Relaxed structures: amorphous Si63B37 oxynitride with 48% N

A learned potential made each cell by melting and quenching, and DFT then relaxed it at 0 K.

A cell of the glass, with its volume free (B15N29O31Si26), relaxed in r2SCAN+rVV10:
101
Lattice="10.6619 0 0 0 10.6619 0 0 0 10.6619" pbc="T T T"
O 8.797 1.806 0.02
Si 5.888 3.966 0.214
O 6.946 0.084 0.311
B 0.382 3.974 0.297
Si 3.059 8.47 0.301
O 1.606 4.659 0.354
N 3.523 2.648 0.635
N 4.662 7.863 0.557
Si 8.559 4.711 0.667
Si 3.115 4.286 0.753
Si 8.689 7.547 0.772
B 9.837 1.688 0.862
N 0.237 2.737 1.032
O 7.119 7.773 0.951
O 9.57 8.778 1.291
O 4.717 0.554 1.538
N 8.881 6.078 1.627
O 2.389 8.787 1.734
Si 6.285 0.232 1.77
O 8.367 3.542 1.797
Si 5.8 8.042 1.832
N 10.233 0.658 1.861
N 5.84 3.813 1.943
Si 3.636 1.625 1.982
O 2.208 0.93 2.163
O 3.657 4.857 2.178
Si 0.807 1.726 2.348
O 6.128 9.472 2.513
Si 9.972 9.765 2.52
Si 7.147 3.032 2.777
B 4.895 4.546 2.752
N 7.058 1.291 2.898
O 5.26 7.21 3.113
Si 9.39 6.136 3.185
O 0.104 5.311 3.269
O 2.239 6.744 3.274
Si 2.039 8.377 3.289
O 4.076 2.315 3.395
N 0.428 8.945 3.582
O 8.77 9.954 3.577
O 0.878 2.238 3.88
N 5.247 5.034 4.074
Si 7.8 0.378 4.238
Si 1.341 5.813 4.246
B 5.039 6.45 4.248
N 8.873 7.24 4.22
N 7.349 3.691 4.369
N 3.1 8.87 4.534
O 1.922 4.43 4.829
Si 4.145 1.823 4.936
B 6.314 4.558 4.945
Si 10.206 8.033 4.859
O 2.972 0.696 5.088
O 8.627 1.463 5.107
Si 0.894 3.189 5.209
O 6.962 10.039 5.235
B 3.418 10.086 5.219
O 10.024 3.691 5.275
O 5.531 1.141 5.381
Si 8.558 3.034 5.442
N 0.766 6.847 5.416
B 4.213 8.359 5.39
N 4.715 7.025 5.562
B 5.737 10.445 5.637
O 4.074 3.103 5.868
N 4.605 9.64 5.985
N 6.381 5.05 6.325
O 10.101 8.555 6.438
N 1.567 2.725 6.726
O 8.164 3.526 6.921
Si 5.086 6.013 6.978
Si 0.532 7.419 6.979
Si 3.087 3.471 7.082
B 7.554 4.726 7.136
N 10.323 1.312 7.608
B 1.002 1.567 7.56
N 3.689 5.112 7.569
O 1.815 8.158 7.633
B 9.105 1.019 7.999
O 0.041 6.266 8.027
O 1.998 0.808 8.222
N 8.028 5.565 8.214
N 7.841 0.826 8.393
N 5.682 6.482 8.643
N 3.632 3.064 8.673
B 3.919 4.437 8.844
B 2.281 8.24 8.902
Si 9.533 5.83 9.04
B 2.703 0.081 9.105
B 6.918 5.804 9.111
O 3.976 0.519 9.506
N 2.837 7.175 9.729
N 2.388 9.46 9.692
Si 4.321 2.039 9.845
Si 7.429 1.262 9.914
Si 4.48 6.711 9.915
O 9.126 7.174 9.921
N 6.012 2.429 10.092
N 9.898 4.576 10.234
N 4.342 4.914 10.253
N 7.072 5.1 10.442

A cell of the glass, with its volume free (B15N29O31Si26), relaxed in r2SCAN+rVV10:
101
Lattice="10.4162 0 0 0 10.4162 0 0 0 10.4162" pbc="T T T"
Si 1.024 0.807 0.006
O 5.771 8.635 0.209
B 8.992 4.951 0.33
O 1.7 5.226 0.44
O 7.601 5.465 0.362
O 0.477 2.135 0.768
N 2.069 0.137 1.093
N 4.182 2.415 1.108
Si 9.386 2.489 1.201
N 9.378 4.196 1.495
O 2.229 8.126 1.541
B 2.816 9.386 1.456
Si 5.582 3.397 1.589
B 2.102 5.643 1.666
O 9.927 8.207 1.693
O 6.279 0.409 1.752
Si 3.418 1.043 1.796
B 7.14 5.623 1.766
Si 5.713 9.185 1.789
N 4.088 9.871 1.912
N 5.889 5.083 2.135
O 3.382 5.555 2.055
O 7.406 8.885 2.067
O 8.732 1.567 2.371
N 0.964 6.079 2.545
O 8.037 6.343 2.499
Si 0.985 7.768 2.506
Si 8.439 7.907 2.665
Si 7.169 1.213 2.815
O 6.432 2.683 2.781
Si 0.013 4.68 2.802
Si 4.712 6.122 2.85
N 5.222 7.759 2.893
O 2.815 1.681 3.165
N 1 3.334 3.257
B 2.332 2.881 3.626
O 1.047 8.545 3.88
N 7.204 0.402 4.333
N 9.581 4.336 4.271
N 8.725 8.205 4.282
B 0.067 3.177 4.372
N 4.35 6.075 4.547
Si 4.726 7.843 4.567
O 9.948 0.06 4.661
N 3.055 3.303 4.815
O 3.38 8.685 4.809
Si 8.514 9.816 4.912
B 0.498 0.871 5.152
O 4.479 0.877 5.18
Si 1.888 9.054 5.212
B 8.819 7.18 5.323
N 1.813 0.382 5.37
N 0.08 2.245 5.425
Si 3.306 4.963 5.429
Si 5.897 0.173 5.514
B 9.539 4.973 5.507
O 1.803 5.646 5.484
Si 3.112 1.651 5.583
N 9.948 6.366 5.611
N 5.762 8.775 5.608
B 0.929 6.648 5.812
O 7.68 6.854 6.047
N 1.323 7.945 6.44
Si 7.003 8.234 6.648
N 8.207 9.498 6.568
N 9.139 4.169 6.713
N 6.472 0.892 6.938
O 3.939 4.866 6.901
Si 9.892 2.57 6.988
O 2.892 1.978 7.15
B 7.812 0.356 7.288
B 8.187 4.623 7.526
N 8.956 1.348 7.69
O 0.775 2.899 7.918
B 1.905 2.101 8.085
Si 1.7 7.744 8.138
O 6.713 7.876 8.188
O 5.057 9.79 8.23
B 5.853 0.63 8.274
O 7.266 4.864 8.327
N 2.065 6.028 8.417
B 3.877 9.383 8.45
Si 3.626 5.197 8.479
N 2.694 8.943 8.635
O 5.044 1.548 8.936
N 7.271 0.019 9.017
O 3.417 3.672 9.148
O 1.933 1.279 9.167
N 4.907 5.945 9.234
Si 8.709 0.897 9.327
N 0.487 7.603 9.475
Si 6.919 8.799 9.51
Si 6.209 5.073 9.617
Si 0.885 5.924 9.635
O 9.766 5.231 9.68
Si 4.552 2.731 9.852
N 10.004 10.306 10.016
O 8.321 8.17 10.097
O 8.529 2.229 10.252
N 5.974 3.578 10.34
Si 9.836 8.624 10.279

A cell of the glass, with its volume free (B15N27O30Si24), relaxed in r2SCAN+rVV10:
96
Lattice="10.6372 0 0 0 10.6372 0 0 0 10.6372" pbc="T T T"
N 6.416 1.067 0.079
Si 10.083 4.609 0.115
O 3.487 0.045 0.174
O 6.19 3.802 0.166
N 2.554 5.222 0.44
Si 8.702 8.531 0.652
B 2.238 6.405 0.801
O 7.728 9.773 0.756
O 10.275 8.939 0.913
B 6.792 0.167 1.021
O 1.424 1.57 0.959
O 1.922 7.618 1.083
Si 2.584 0.54 1.418
Si 6.669 3.717 1.702
N 9.463 4.89 1.709
O 8.069 2.853 1.795
Si 0.912 8.654 1.849
B 8.361 5.871 1.927
N 8.321 7.349 1.878
O 1.804 9.958 2.084
O 3.627 1.266 2.359
B 8.97 3.678 2.426
N 7.108 5.254 2.401
N 6.305 0.227 2.461
N 5.536 3.066 2.788
Si 5.124 1.384 2.955
B 7.815 7.916 3.144
O 0.591 8.116 3.327
B 7.396 10.515 3.358
O 7.94 9.259 3.45
B 6.562 5.801 3.621
O 9.244 3.389 3.719
B 4.883 3.931 3.721
B 2.59 4.56 3.928
N 1.836 5.62 3.881
O 7.933 0.892 4.129
N 7.222 7.022 4.149
N 3.49 3.571 4.171
N 5.448 5.129 4.303
N 4.687 1.283 4.641
O 1.767 1.55 4.621
N 2.896 9.091 4.593
Si 8.566 2.261 4.7
Si 1.246 8.809 4.66
O 0.254 10.071 4.905
Si 3.232 2.113 5.082
B 3.96 9.306 5.269
Si 0.533 0.916 5.464
O 9.861 1.819 5.521
Si 1.862 6.125 5.469
B 5.348 0.541 5.655
O 7.508 3.009 5.673
Si 7.617 6.872 5.816
O 8.947 5.879 5.851
N 1.113 7.666 5.938
N 5.097 9.728 5.922
Si 5.045 5.304 6.017
N 3.42 5.856 6.333
O 6.286 6.258 6.534
N 1.012 5.138 6.656
O 8.087 8.126 6.733
N 6.059 1.034 6.798
N 3.026 2.213 6.804
N 5.199 3.812 6.892
Si 6.55 2.69 6.96
Si 10.002 5.366 6.955
N 0.896 0.807 7.11
B 2.026 1.519 7.589
Si 0.933 7.806 7.622
Si 5.534 10.205 7.555
Si 2.419 5.498 7.698
O 9.304 4.196 7.77
Si 3.952 3.186 7.935
O 9.048 10.219 7.878
O 10.124 6.841 7.959
Si 8.107 8.919 8.157
Si 10.558 0.011 8.276
O 2.026 6.926 8.438
O 0.678 9.171 8.42
O 6.582 9.352 8.418
O 4.169 10.301 8.399
N 7.314 2.869 8.485
B 8.483 3.624 8.738
N 2.932 4.326 8.758
N 2.231 1.512 9.028
N 4.717 2.23 9.119
B 9.619 6.984 9.314
Si 3.765 0.848 9.443
O 10.394 0.993 9.577
N 8.687 8.007 9.566
Si 6.257 2.427 9.862
O 8.84 3.863 10.027
B 2.15 4.375 10.047
Si 0.983 1.966 10.09
N 0.814 3.692 10.172
O 10.192 6.162 10.21

A cell of the glass, with its volume free (B15N29O31Si26), relaxed in r2SCAN+rVV10:
101
Lattice="10.8176 0 0 0 10.8176 0 0 0 10.8176" pbc="T T T"
N 0.392 9.461 0.064
O 0.041 2.607 0.44
B 1.184 3.382 0.414
O 7.015 6.134 0.572
Si 9.787 8.642 0.62
Si 3.112 1.366 0.705
N 6.857 1.9 0.67
O 8.449 9.564 0.801
N 2.473 2.979 0.944
O 2.044 0.185 0.997
B 0.784 10.566 0.953
Si 3.541 6.268 1.179
B 10.207 1.787 1.306
B 7.803 2.708 1.606
O 6.303 10.228 1.553
N 10.584 0.427 1.661
Si 5.919 0.987 1.835
O 4.383 7.502 1.841
B 7.617 9.935 1.824
N 4.264 1.298 1.982
O 7.426 3.944 1.983
N 4.53 5.024 1.994
Si 7.529 5.562 1.995
O 9.106 5.908 1.955
O 10.256 7.975 2.021
N 9.012 2.053 2.091
N 2.168 5.64 2.101
Si 3.067 4.098 2.24
B 10.069 6.692 2.492
Si 9.442 0.552 2.908
B 1.492 6.512 3.004
Si 5.012 6.457 2.988
N 8.165 10.234 3.141
N 6.692 6.479 3.178
B 3.745 1.714 3.309
O 6.491 1.349 3.364
O 2.025 7.756 3.357
N 0.155 6.162 3.473
N 3.088 3.028 3.578
Si 6.957 0.028 4.285
O 10.345 3.535 4.319
N 10.306 0.692 4.409
O 4.244 6.877 4.385
O 8.651 5.56 4.525
N 3.675 1.036 4.591
Si 10.198 5.164 4.583
O 5.591 10.033 4.588
Si 2.941 7.825 4.709
Si 7.359 6.547 4.799
Si 10.605 2.21 5.21
Si 2.894 2.443 5.204
O 3.306 9.268 5.322
B 10.18 10.435 5.3
O 6.36 5.402 5.486
Si 4.297 10.53 5.47
N 7.557 7.955 5.61
O 1.335 2.239 5.7
N 7.66 0.145 5.84
O 1.942 7.28 5.85
N 10.707 5.441 6.194
N 9.929 9.512 6.17
O 2.451 4.826 6.325
Si 8.246 9.239 6.334
O 9.51 2.116 6.423
N 6.617 2.637 6.415
N 3.762 2.955 6.615
Si 6.851 4.35 6.574
Si 7.984 1.588 6.709
Si 1.416 6.052 6.689
N 4.588 0.391 7.093
N 8.442 4.447 7.084
B 9.861 4.796 7.133
Si 5.13 2.09 7.153
B 2.814 3.858 7.228
O 5.808 4.792 7.835
B 5.052 5.863 7.913
N 4.264 6.869 8.034
N 7.761 9.428 8.134
O 2.19 3.702 8.44
N 1.518 6.274 8.382
N 8.032 1.205 8.532
N 10.287 4.468 8.502
B 8.02 10.699 8.465
Si 8.618 4.522 8.793
Si 4.686 0.441 8.872
N 5.51 1.984 8.858
Si 1.05 4.777 9.044
O 7.984 5.97 9.001
Si 2.918 7.127 9.011
B 6.589 9.106 9.032
N 2.414 8.707 9.306
O 5.618 10.02 9.328
Si 6.95 2.151 9.766
O 7.821 3.517 9.753
O 6.6 8.007 9.779
B 1.414 9.037 10.035
O 3.615 0.803 10.056
Si 7.726 6.946 10.209
O 3.251 6.378 10.446
O 9.234 7.531 10.426
O 1.045 4.604 10.634

A cell of the glass, with its volume free (B15N29O31Si26), relaxed in r2SCAN+rVV10:
101
Lattice="10.7445 0 0 0 10.7445 0 0 0 10.7445" pbc="T T T"
O 0.402 5.939 0.006
B 0.504 0.947 0.16
B 2.412 3.273 0.215
N 3.66 2.609 0.318
N 5.807 3.895 0.312
N 3.425 5.96 0.364
O 1.521 0.135 0.527
O 7.693 0.847 0.596
N 8.551 4.765 0.649
N 6.916 7.376 0.702
N 5.369 10.149 0.739
O 9.559 9.658 0.773
O 10.261 1.35 1.059
Si 9.928 5.76 1.09
N 3.088 8.545 1.078
N 1.778 4.073 1.224
Si 9.023 0.341 1.339
N 9.526 7.402 1.403
B 10.269 8.65 1.427
Si 4.765 3.212 1.528
B 8.108 7.692 1.48
Si 2.074 9.8 1.616
Si 3.557 7.021 1.696
B 8.673 4.114 1.982
B 6.261 7.703 1.952
O 0.72 8.938 2.061
Si 4.974 0.162 2.275
N 5.55 1.84 2.275
O 5.035 7.298 2.361
B 6.812 2.387 2.514
N 7.812 3.183 2.578
N 9.893 4.761 2.561
N 7.417 8.287 2.627
N 3.259 10.691 2.592
O 4.022 4.035 2.723
Si 2.481 4.635 2.663
O 2.625 6.282 2.798
O 8.547 0.095 2.86
Si 7.543 9.708 3.517
N 5.905 10.274 3.581
B 2.746 0.374 3.875
B 0.469 1.543 3.935
O 10.336 2.486 3.881
Si 10.599 4.127 3.959
N 1.384 0.67 4.053
N 1.571 4.408 4.166
O 8.267 9.453 4.904
N 3.625 0.391 5.021
O 4.591 8.398 5.009
Si 4.978 9.999 4.971
O 9.892 4.442 5.417
Si 2.354 4.995 5.595
O 3.767 4.214 5.854
N 2.678 6.638 6.012
O 10.724 9.32 5.951
Si 4.191 7.422 6.232
Si 9.114 9.121 6.208
O 5.954 10.27 6.243
Si 2.882 0.817 6.541
O 6.508 3.987 6.46
O 5.195 6.224 6.703
Si 5.027 4.606 6.838
N 8.617 7.668 6.821
B 0.974 9.183 6.874
O 2.245 2.262 7.004
Si 10.287 4.349 6.977
B 5.616 0.552 7.095
N 1.267 4.865 7.07
N 1.993 10.172 7.168
B 8.926 6.559 7.333
O 8.843 10.303 7.26
N 6.748 1.427 7.418
O 4.027 8.4 7.511
N 4.246 0.533 7.572
Si 1.878 6.627 7.551
O 0.971 7.964 7.606
Si 6.585 3.063 7.83
O 9.342 5.403 7.792
N 10.578 2.962 7.907
Si 3.451 9.814 8.035
Si 1.546 3.302 8.069
Si 7.926 0.438 8.183
N 4.958 3.607 8.294
B 10.185 1.923 8.835
O 8.968 1.375 8.983
O 7.578 3.591 9.009
N 2.614 6.354 9.02
O 7.074 10.239 9.234
O 6.742 5.929 9.528
O 0.483 1.422 9.611
N 1.991 3.762 9.617
O 3.429 9.803 9.617
O 5.679 1.555 9.826
Si 4.87 2.967 9.881
B 3.73 6.652 9.879
N 4.921 7.567 9.986
Si 7.226 4.556 10.321
B 6.225 6.969 10.266
Si 6.431 0.313 10.493
Si 1.905 5.321 10.463
Si 4.304 9.013 10.715

A cell of the glass, with its volume free (B15N29O31Si26), relaxed in r2SCAN+rVV10:
101
Lattice="10.9316 0 0 0 10.9316 0 0 0 10.9316" pbc="T T T"
B 4.167 1.804 0.097
Si 5.886 4.018 0.1
O 6.249 9.913 0.265
Si 9.046 3.482 0.411
N 3.861 0.41 0.485
O 9.79 2.075 0.602
N 5.334 2.422 0.558
B 8.09 8.014 0.614
N 7.41 3.576 0.733
Si 9.905 5.977 0.786
O 8.601 6.831 1.037
O 5.113 5.064 1.098
N 0.469 6.707 1.116
B 9.345 1.042 1.35
N 7.903 0.861 1.493
Si 6.785 2.193 1.493
Si 3.548 8.182 1.466
N 9.713 4.519 1.631
O 5.067 7.63 1.659
N 8.049 9.001 1.692
Si 7.004 10.339 1.658
O 2.778 6.832 1.948
O 10.343 0.33 1.956
Si 4.105 10.872 2.138
Si 5.385 6.15 2.232
O 3.346 9.465 2.43
Si 1.278 6.531 2.604
O 10.233 8.816 2.727
O 6.855 6.193 2.81
B 8.908 8.684 2.817
N 5.757 10.825 2.751
O 6.378 2.51 3.05
N 3.785 1.23 3.2
Si 0.179 0.645 3.355
B 2.723 2.126 3.431
Si 9.952 4.623 3.393
N 0.734 5.118 3.422
B 0.465 8.933 3.431
N 1.309 1.957 3.482
O 4.5 5.6 3.563
O 1.177 7.797 3.643
Si 5.428 1.368 3.716
B 3.806 4.53 3.676
N 2.981 3.535 3.783
O 0.908 10.174 3.795
O 8.349 8.208 3.968
O 8.92 5.674 4.124
Si 7.692 6.732 4.082
Si 1.111 3.608 4.253
O 9.856 0.937 4.374
N 10.219 3.343 4.474
B 10.09 2.06 5.147
O 6.585 6.942 5.233
O 5.481 1.814 5.257
O 1.465 3.678 5.862
N 10.591 1.752 6.527
Si 6.083 7.512 6.672
O 4.769 8.508 6.762
Si 5.635 1.834 6.87
O 9.11 10.757 6.921
B 10.398 0.365 7.03
Si 0.56 3.147 7.105
N 6.32 0.298 7.19
O 6.479 3.25 7.333
N 5.64 6.015 7.4
N 7.38 8.426 7.365
O 4.121 1.749 7.542
Si 7.704 10.187 7.473
O 10.534 4.373 7.629
N 0.415 10.24 7.588
B 4.123 9.15 7.8
B 10.576 9.095 7.901
Si 6.696 4.786 8.032
N 2.658 8.854 8.016
B 1.781 10.052 8.185
N 8.181 5.732 8.276
N 9.862 8.117 8.301
N 1.592 2.761 8.383
O 3.277 4.785 8.396
B 5.967 10.684 8.524
Si 2.863 1.632 8.624
Si 8.305 7.535 8.569
Si 4.56 5.719 8.682
Si 9.585 4.892 8.828
N 4.724 10.012 8.82
B 2.687 7.696 8.859
N 2.349 0.076 9.091
N 7.247 10.443 9.141
O 3.932 7.125 9.151
Si 2.486 3.811 9.438
O 1.567 7.221 9.439
N 5.749 4.739 9.513
O 9.102 3.617 9.709
N 3.367 2.482 10.042
N 10.312 5.815 10.046
Si 3.575 10.246 10.134
N 7.691 8.175 10.161
B 7.067 9.477 10.153
Si 0.98 6.173 10.483
O 1.855 4.79 10.558
O 3.223 8.83 10.922
